Relaxed surfaces of Ba6Ni3O10 (Immm)

Miller indices refer to the conventional cell with roughly a = 11.9 Å, b = 3.9 Å, c = 13.1 Å. A slab's termination, or an adsorbate's site, needn't be the most stable one. Unless it was free, the lattice is the bulk crystal's, which may come from another functional.

A (001) slab (12 Ba, 6 Ni and 20 O atoms, net moment 5 μB), relaxed in r2SCAN:
38
Lattice="3.9104 0 0 0 11.9496 0 0 0 26.228" pbc="T T F"
O 0 0 7.91
Ba 1.955 5.975 7.873
Ba 1.955 1.923 7.987
O 0 4.084 7.97
O 0 7.866 7.97
Ba 1.955 10.027 7.987
O 1.955 0 9.838
O 0 2.272 9.825
Ni 0 4.087 9.845
O 0 5.975 9.837
Ni 0 7.863 9.845
O 0 9.678 9.825
Ni 0 0 9.857
Ba 1.955 1.972 11.703
O 0 4.051 11.746
O 0 7.898 11.746
Ba 1.955 9.977 11.703
O 0 0 11.823
Ba 1.955 5.975 11.803
Ba 0 0 14.425
O 1.955 5.975 14.405
O 1.955 1.923 14.482
Ba 0 4.002 14.525
Ba 0 7.947 14.525
O 1.955 10.026 14.482
O 1.955 0 16.391
Ni 1.955 1.888 16.383
O 1.955 3.703 16.403
O 0 5.975 16.39
Ni 1.955 5.975 16.371
O 1.955 8.247 16.403
Ni 1.955 10.062 16.383
Ba 0 4.052 18.241
Ba 0 7.897 18.241
O 1.955 1.891 18.258
O 1.955 5.975 18.318
O 1.955 10.059 18.258
Ba 0 0 18.355
